Relaxed structures from a DFT study of Cu on Ga's site at the Ga core of the 90° Shockley partial in GaAs (F-43m)

They can include metastable forms and reference structures, such as a clean host or a free molecule. Learned potentials proposed many of the starting structures, and made any amorphous part.

The defect in the dipole's cell (As288CuGa287, charge +1, net moment 1 μB), relaxed in r2SCAN:
576
Lattice="19.6274 -19.6999 0.0151 21.968 19.6999 -0.0305 0 0 16.0337" pbc="T T T"
Ga 18.009 -12.711 0.008
As 10.982 -10.265 0.02
As 17.972 -10.251 0.007
Ga 20.292 -9.436 0.005
As 20.322 -6.976 0.008
As 27.201 -6.98 0.003
Ga 22.639 -6.154 0.004
Ga 29.505 -6.192 0.022
Ga 8.611 -6.126 0.012
As 8.541 -3.662 0.016
As 22.754 -3.693 0.003
As 29.561 -3.735 0.015
Ga 3.84 -2.867 0.006
Ga 18.164 -2.87 -0.001
Ga 25.073 -2.862 -0.004
As 3.561 -0.406 0.009
As 35.456 2.825 0
As 7.672 2.902 0.004
As 21.12 2.868 -0.003
As 14.305 3.02 -0.001
Ga 16.615 3.743 0.009
Ga 23.457 3.706 -0.006
Ga 37.77 3.709 -0.018
As 30.601 6.098 0.029
As 16.696 6.182 0.011
As 23.574 6.161 -0.002
Ga 32.94 6.947 -0.002
Ga 12.142 7.014 -0.009
Ga 18.995 6.988 0.003
Ga 25.907 6.973 0.001
As 12.138 9.438 -0.002
As 19.023 9.437 0.005
As 25.948 9.435 -0.003
Ga 14.436 10.221 0.032
Ga 21.321 10.265 -0.005
Ga 28.276 10.255 0.008
As 21.291 12.722 -0.011
As 28.259 12.723 -0.008
Ga 16.695 13.471 -0.009
Ga 23.596 13.546 -0.015
As 23.498 16.004 -0.028
Ga 18.861 16.801 -0.025
Ga 8.071 0.456 0.077
Ga 30.585 3.614 0.084
As 14.41 12.658 0.072
Ga 31.874 -3.01 0.217
Ga 13.89 0.629 0.229
As 32.434 -0.622 0.725
Ga 11.53 0.629 1.518
As 34.732 -0.613 1.737
As 12.248 -3.611 1.885
Ga 24.3 0.427 1.932
Ga 39.308 0.432 1.949
As 10.955 2.98 1.929
As 22.009 19.278 1.945
As 17.002 -16.817 2.002
Ga 19.309 -15.987 2.003
As 19.183 -13.534 2.006
As 26.053 -13.496 1.99
Ga 14.477 -12.749 2.012
Ga 21.488 -12.716 2.002
As 14.468 -10.266 2.006
As 21.444 -10.261 2.005
As 28.305 -10.233 1.999
Ga 30.616 -9.49 2.01
Ga 9.817 -9.407 2.028
Ga 16.802 -9.435 2.013
Ga 23.746 -9.437 2.003
As 30.607 -7.066 2.013
As 16.834 -6.964 2.016
As 23.768 -6.983 2.006
As 9.831 -6.916 2.015
Ga 19.172 -6.153 2.012
Ga 26.07 -6.168 2.004
Ga 12.182 -6.088 1.956
As 5.044 -3.672 2.022
As 19.289 -3.691 2.015
As 26.158 -3.711 2.001
Ga 35.111 -3.032 2.007
Ga 21.628 -2.861 2.003
Ga 28.463 -2.928 2.015
Ga 7.365 -2.799 2.048
Ga 14.665 -2.84 1.988
As 28.779 -0.472 1.95
As 21.937 -0.411 1.981
Ga 4.692 0.427 2.037
Ga 17.449 0.425 2.018
As 4.256 2.87 1.993
As 17.697 2.874 2.011
As 24.622 2.872 1.988
Ga 34.163 3.568 2.006
Ga 20.008 3.7 2.005
Ga 26.999 3.666 1.997
Ga 6.501 3.767 1.967
Ga 13.211 3.834 2.006
As 27.082 6.135 2
As 34.106 6.067 1.993
As 20.121 6.155 2.006
As 13.268 6.251 2.013
Ga 29.433 6.935 2.039
Ga 8.7 7.042 1.962
Ga 15.574 6.992 2.018
Ga 22.431 6.987 2.004
As 15.584 9.427 2.03
As 22.473 9.445 2.001
As 29.462 9.421 2.012
Ga 17.874 10.245 2.01
Ga 24.788 10.269 2
As 17.839 12.693 2.007
As 24.769 12.731 1.992
Ga 20.125 13.527 1.994
Ga 27.088 13.564 1.997
As 20.02 15.982 1.978
Ga 22.303 16.818 1.971
Ga 32.893 -6.293 2.119
As 15.133 -0.409 2.068
As 31.709 2.769 2.137
As 32.857 -3.863 2.242
As 7.081 -0.338 2.16
Ga 31.028 0.397 2.452
As 11.795 -0.4 3.736
Ga 11.179 -2.796 3.931
As 38.106 -0.426 3.899
Ga 27.627 0.405 3.905
Ga 35.714 0.416 3.872
As 20.452 -16.826 4.01
Ga 22.74 -15.993 4.012
As 15.686 -13.545 4.011
As 22.625 -13.544 4.011
Ga 18.01 -12.719 4.01
Ga 24.912 -12.715 4.008
As 10.984 -10.275 4.024
As 17.974 -10.259 4.012
As 24.867 -10.271 4.01
Ga 27.156 -9.46 4.005
Ga 13.309 -9.406 4.009
Ga 20.293 -9.441 4.011
As 20.322 -6.981 4.013
As 27.154 -7.03 4.011
As 13.328 -6.92 3.993
Ga 29.465 -6.324 4.016
Ga 22.637 -6.156 4.01
Ga 15.679 -6.119 4.024
Ga 8.675 -6.023 4.023
As 29.456 -3.911 4.004
As 36.246 -3.762 4.029
As 22.746 -3.698 4.007
As 15.772 -3.648 4.038
As 8.698 -3.513 4.024
Ga 3.795 -2.882 4.008
Ga 18.15 -2.854 4.021
Ga 25.061 -2.873 4.001
As 3.466 -0.425 3.981
As 25.32 -0.419 3.977
Ga 1.147 0.42 3.974
Ga 20.835 0.421 4.018
As 28.139 2.826 4.026
As 14.288 2.883 3.982
As 21.138 2.87 4.006
As 35.43 2.856 3.991
As 7.576 3.005 3.991
Ga 16.583 3.696 4.017
Ga 23.473 3.701 3.997
Ga 37.771 3.697 3.971
Ga 9.847 3.836 3.961
As 16.68 6.147 4.02
As 23.588 6.162 4.002
As 9.844 6.26 3.954
Ga 32.942 6.933 4.006
Ga 12.137 7.034 4.014
Ga 18.981 6.966 4.011
Ga 25.921 6.982 4.001
As 19.013 9.417 4.009
As 12.131 9.459 4.015
As 25.968 9.452 3.999
Ga 14.442 10.204 4.042
Ga 21.311 10.251 4.005
Ga 28.3 10.289 4.008
As 21.277 12.707 3.998
As 28.308 12.774 3.996
Ga 16.695 13.487 4.018
Ga 23.579 13.53 3.992
As 23.466 15.985 3.98
Ga 18.864 16.82 3.975
As 18.474 -0.406 4.069
Ga 14.07 0.42 4.096
Ga 30.567 3.606 4.132
As 30.595 6.091 4.071
As 14.427 12.632 4.081
Ga 31.667 -3.037 4.245
Ga 8.082 0.617 4.253
As 31.146 -0.635 4.773
Ga 10.297 0.618 5.328
As 28.839 -0.618 5.763
As 34.79 -0.478 5.921
Ga 39.27 0.42 5.921
As 10.942 2.934 5.917
As 16.975 -16.826 6.013
Ga 19.288 -15.997 6.016
As 19.17 -13.542 6.02
As 26.048 -13.5 6.025
Ga 14.516 -12.709 6.019
Ga 21.477 -12.723 6.019
As 21.434 -10.268 6.02
As 14.489 -10.242 6.011
As 28.306 -10.241 6.007
Ga 30.609 -9.47 6.034
Ga 9.818 -9.412 6.026
Ga 16.818 -9.425 6.017
Ga 23.735 -9.446 6.017
As 16.849 -6.962 6.018
As 23.753 -6.995 6.018
As 30.604 -7.042 6.041
As 9.829 -6.921 6.023
Ga 19.182 -6.15 6.018
Ga 26.054 -6.194 6.016
Ga 12.174 -6.074 6.013
As 5.002 -3.711 6.005
As 19.299 -3.692 6.02
As 26.118 -3.749 6.015
As 12.228 -3.586 6.018
Ga 28.419 -3.022 5.989
Ga 21.636 -2.864 6.015
Ga 35.086 -2.941 6.016
Ga 7.305 -2.826 6
As 6.749 -0.414 6.037
As 21.936 -0.414 6.029
Ga 4.476 0.413 6.024
Ga 24.268 0.437 6.003
As 4.238 2.874 6.005
As 17.689 2.865 6.023
As 24.601 2.88 6.013
Ga 13.228 3.731 5.989
Ga 20.006 3.688 6.011
Ga 26.964 3.693 6.003
Ga 34.244 3.685 6.035
Ga 6.494 3.762 6.014
As 20.118 6.147 6.013
As 34.161 6.145 6.008
As 13.256 6.176 5.999
As 27.07 6.153 6.014
Ga 8.704 7.025 5.971
Ga 15.555 6.968 6.025
Ga 22.43 6.974 6.007
Ga 29.417 6.962 6.047
As 15.576 9.409 6.043
As 22.468 9.432 6.007
As 29.455 9.438 6.02
Ga 17.871 10.225 6.014
Ga 24.783 10.25 6.003
As 17.844 12.671 6.01
As 24.753 12.709 5.995
Ga 20.122 13.53 6
Ga 27.068 13.534 5.991
As 20.014 15.988 5.985
Ga 22.297 16.824 5.982
As 22 19.285 5.951
Ga 32.901 -6.283 6.094
Ga 14.633 -2.791 6.066
Ga 17.311 0.421 6.088
As 31.913 2.823 6.15
As 32.871 -3.85 6.172
As 14.928 -0.34 6.228
Ga 32.558 0.443 6.454
As 10.17 -0.41 7.585
Ga 10.814 -2.792 7.915
As 25.482 -0.418 7.941
Ga 27.881 0.418 7.899
Ga 35.945 0.389 7.879
Ga 9.867 3.796 7.924
As 20.45 -16.827 8.025
Ga 22.741 -15.997 8.024
As 15.688 -13.536 8.027
As 22.634 -13.541 8.025
Ga 18.01 -12.712 8.027
Ga 24.918 -12.69 8.026
As 10.983 -10.267 8.034
As 17.972 -10.252 8.026
As 24.884 -10.243 8.023
Ga 13.314 -9.424 8.018
Ga 20.292 -9.435 8.025
Ga 27.182 -9.426 8.012
As 20.321 -6.975 8.027
As 27.199 -6.98 8.02
As 13.349 -6.948 8.001
Ga 22.638 -6.153 8.024
Ga 29.504 -6.191 8.038
Ga 8.596 -6.141 8.024
Ga 15.695 -6.139 8.027
As 36.236 -3.79 8.005
As 8.508 -3.684 8.012
As 15.807 -3.678 8.034
As 22.753 -3.691 8.022
As 29.562 -3.735 8.03
Ga 3.814 -2.877 8.018
Ga 18.167 -2.868 8.031
Ga 25.072 -2.86 8.014
As 38.247 -0.435 7.962
Ga 1.126 0.415 8.029
Ga 7.899 0.387 8.008
Ga 20.803 0.42 8.026
As 35.456 2.823 8.018
As 7.641 2.867 7.976
As 21.119 2.866 8.025
As 28.177 2.855 7.984
As 14.351 2.999 8.017
Ga 23.455 3.703 8.017
Ga 37.77 3.707 8.003
Ga 16.632 3.753 8.024
As 30.6 6.097 8.045
As 9.839 6.225 7.963
As 16.706 6.188 8.028
As 23.572 6.157 8.018
Ga 32.941 6.945 8.013
Ga 12.137 6.999 7.996
Ga 19 6.992 8.018
Ga 25.904 6.968 8.019
As 12.133 9.426 8.006
As 19.023 9.438 8.021
As 25.943 9.428 8.014
Ga 14.431 10.215 8.046
Ga 28.27 10.245 8.024
Ga 21.32 10.263 8.011
As 21.283 12.718 8.005
As 28.246 12.71 8.003
Ga 16.693 13.469 8.008
Ga 23.586 13.538 8
As 23.478 15.994 7.988
Ga 18.86 16.8 7.994
As 3.473 -0.422 8.075
As 18.465 -0.42 8.063
Ga 30.585 3.613 8.1
As 14.407 12.653 8.087
Ga 31.875 -3.011 8.232
Ga 13.84 0.623 8.287
As 32.437 -0.622 8.739
Ga 11.568 0.645 9.249
As 34.733 -0.614 9.755
As 12.206 -3.562 9.896
As 10.974 2.97 9.903
As 17 -16.818 10.027
Ga 19.305 -15.986 10.03
As 19.181 -13.535 10.029
As 26.067 -13.53 10.014
Ga 14.476 -12.751 10.031
Ga 21.486 -12.715 10.027
As 14.468 -10.268 10.027
As 21.444 -10.261 10.026
As 28.308 -10.247 10.009
Ga 30.616 -9.494 10.02
Ga 9.817 -9.411 10.04
Ga 16.802 -9.437 10.032
Ga 23.746 -9.435 10.027
As 30.606 -7.069 10.027
As 16.837 -6.968 10.04
As 23.768 -6.982 10.026
As 9.828 -6.923 10.022
Ga 19.173 -6.155 10.033
Ga 26.071 -6.168 10.022
Ga 12.169 -6.053 9.97
As 5.022 -3.69 10.028
As 19.291 -3.694 10.041
As 26.16 -3.712 10.018
Ga 35.111 -3.033 10.025
Ga 21.629 -2.862 10.025
Ga 28.465 -2.929 10.031
Ga 14.636 -2.81 10.014
As 28.781 -0.473 9.965
As 21.945 -0.413 10.011
Ga 24.305 0.426 9.955
Ga 39.298 0.431 9.987
As 4.273 2.869 10.013
As 17.679 2.865 10.037
As 24.622 2.871 10.009
Ga 34.162 3.568 10.023
Ga 6.541 3.721 9.973
Ga 19.993 3.693 10.031
Ga 26.999 3.665 10.016
Ga 13.211 3.852 9.98
As 20.114 6.149 10.025
As 27.081 6.133 10.018
As 34.105 6.067 10.01
As 13.269 6.264 10.02
Ga 8.71 7.024 9.968
Ga 15.575 6.998 10.03
Ga 22.425 6.981 10.022
As 15.584 9.431 10.045
As 22.467 9.439 10.018
As 29.46 9.418 10.028
Ga 17.875 10.247 10.027
Ga 24.782 10.261 10.016
As 17.839 12.694 10.024
As 24.759 12.722 10.007
Ga 20.124 13.526 10.012
Ga 27.077 13.547 10.009
As 20.018 15.98 9.999
Ga 22.301 16.816 9.994
As 21.994 19.274 10.003
Ga 32.893 -6.295 10.134
Ga 7.344 -2.849 10.051
As 7.059 -0.387 10.149
Ga 4.66 0.424 10.066
Ga 17.381 0.415 10.093
Ga 29.433 6.932 10.056
As 15.046 -0.383 10.156
As 31.709 2.77 10.154
As 32.857 -3.864 10.258
Ga 31.03 0.397 10.466
As 11.259 -0.306 11.587
Ga 11.067 -2.748 11.925
As 38.094 -0.428 11.927
Ga 27.634 0.405 11.921
Ga 35.706 0.416 11.893
As 20.47 -16.824 12.031
Ga 22.762 -15.994 12.031
As 15.684 -13.546 12.03
As 22.635 -13.545 12.03
Ga 18.007 -12.72 12.03
Ga 24.927 -12.729 12.024
As 10.981 -10.274 12.04
As 17.974 -10.261 12.031
As 24.874 -10.281 12.026
Ga 27.163 -9.469 12.018
Ga 13.303 -9.397 12.021
Ga 20.293 -9.443 12.029
As 20.325 -6.985 12.031
As 27.157 -7.037 12.025
As 13.319 -6.907 12.001
Ga 29.467 -6.327 12.031
Ga 22.638 -6.156 12.027
Ga 8.658 -6.07 12.032
Ga 15.673 -6.115 12.04
As 29.457 -3.913 12.02
As 36.246 -3.762 12.048
As 22.751 -3.7 12.025
As 8.66 -3.579 12.024
Ga 3.811 -2.889 12.031
Ga 18.137 -2.857 12.04
Ga 25.066 -2.874 12.019
As 3.509 -0.429 12.037
As 25.331 -0.421 11.994
Ga 1.173 0.424 12.015
Ga 20.833 0.419 12.043
As 28.142 2.826 12.043
As 14.22 2.904 11.996
As 21.131 2.867 12.027
As 35.426 2.856 12.01
As 7.694 2.964 11.994
Ga 16.541 3.684 12.029
Ga 23.468 3.699 12.017
Ga 37.767 3.697 11.992
Ga 9.948 3.838 11.971
As 16.665 6.141 12.035
As 23.583 6.159 12.02
As 9.86 6.261 11.964
Ga 32.941 6.934 12.023
Ga 12.145 7.048 12.024
Ga 18.969 6.96 12.026
Ga 25.916 6.977 12.019
As 19.01 9.414 12.026
As 25.961 9.445 12.016
As 12.134 9.469 12.029
Ga 21.309 10.25 12.022
Ga 28.292 10.275 12.024
As 21.279 12.707 12.016
As 28.293 12.755 12.009
Ga 16.696 13.489 12.036
Ga 23.582 13.53 12.011
As 23.476 15.986 12
Ga 18.863 16.82 11.995
As 15.755 -3.647 12.051
As 18.471 -0.412 12.096
Ga 13.735 0.469 12.081
Ga 8.249 0.574 12.115
Ga 30.567 3.606 12.149
As 30.594 6.091 12.089
Ga 14.445 10.209 12.058
As 14.428 12.636 12.098
Ga 31.667 -3.039 12.261
As 31.148 -0.635 12.788
Cu 10.553 0.657 13.564
As 28.842 -0.62 13.78
As 34.783 -0.479 13.939
Ga 39.272 0.422 13.939
As 16.979 -16.824 14.028
Ga 19.294 -15.996 14.03
As 19.172 -13.542 14.035
As 26.077 -13.527 14.03
Ga 14.513 -12.707 14.033
Ga 21.48 -12.724 14.034
As 21.437 -10.269 14.035
As 14.486 -10.239 14.021
As 28.313 -10.244 14.023
Ga 9.817 -9.413 14.046
Ga 16.816 -9.426 14.032
Ga 23.738 -9.446 14.027
As 16.849 -6.966 14.029
As 23.755 -6.996 14.032
As 9.826 -6.925 14.04
Ga 19.182 -6.155 14.033
Ga 26.058 -6.198 14.031
Ga 12.162 -6.053 14.013
As 26.121 -3.753 14.031
As 5.036 -3.691 14.029
As 19.3 -3.699 14.029
As 12.182 -3.561 14.002
Ga 28.421 -3.024 14.005
Ga 21.638 -2.867 14.029
Ga 35.084 -2.941 14.034
Ga 7.363 -2.848 14.02
As 7.034 -0.386 14.048
As 21.955 -0.419 14.036
Ga 4.654 0.428 14.012
Ga 24.281 0.437 14.017
As 4.29 2.875 14.012
As 10.932 2.933 13.967
As 17.66 2.864 14.033
As 24.605 2.88 14.027
Ga 6.562 3.724 14.026
Ga 19.989 3.687 14.026
Ga 26.966 3.694 14.019
Ga 13.175 3.779 14.003
As 20.111 6.146 14.029
As 34.158 6.147 14.026
As 13.259 6.212 14.021
As 27.071 6.153 14.03
Ga 8.724 7.022 13.986
Ga 15.557 6.981 14.041
Ga 22.426 6.976 14.023
As 22.469 9.435 14.024
As 29.454 9.437 14.037
Ga 17.875 10.231 14.031
Ga 24.787 10.257 14.021
As 17.848 12.675 14.028
As 24.765 12.72 14.014
Ga 20.127 13.533 14.018
Ga 27.085 13.546 14.012
As 20.022 15.991 14.003
Ga 22.307 16.824 14.001
As 22.006 19.284 13.971
Ga 30.614 -9.469 14.052
As 30.605 -7.041 14.059
Ga 32.902 -6.282 14.112
Ga 14.585 -2.797 14.063
Ga 17.247 0.426 14.067
Ga 34.241 3.686 14.052
Ga 29.417 6.962 14.065
As 15.58 9.419 14.06
As 32.87 -3.849 14.19
As 14.806 -0.332 14.158
As 31.911 2.823 14.167
Ga 32.554 0.443 14.474
As 10.39 -0.387 15.7
Ga 27.884 0.418 15.916
Ga 35.941 0.391 15.893
Ga 9.901 3.837 15.945
As 20.466 -16.826 16.029
Ga 22.758 -15.999 16.03
As 15.688 -13.534 16.04
As 22.642 -13.543 16.032
Ga 24.925 -12.69 16.02
As 24.887 -10.243 16.029
Ga 13.313 -9.421 16.028
Ga 27.184 -9.426 16.026
As 13.345 -6.945 16
Ga 15.692 -6.141 16.032
As 36.237 -3.788 16.021
As 15.802 -3.678 16.02
Ga 10.865 -2.789 15.982
As 18.468 -0.421 16.019
As 25.486 -0.42 15.958
As 38.241 -0.436 15.972
Ga 1.182 0.42 16.013
Ga 20.809 0.421 16.014
As 28.178 2.855 16
As 9.845 6.255 16.002
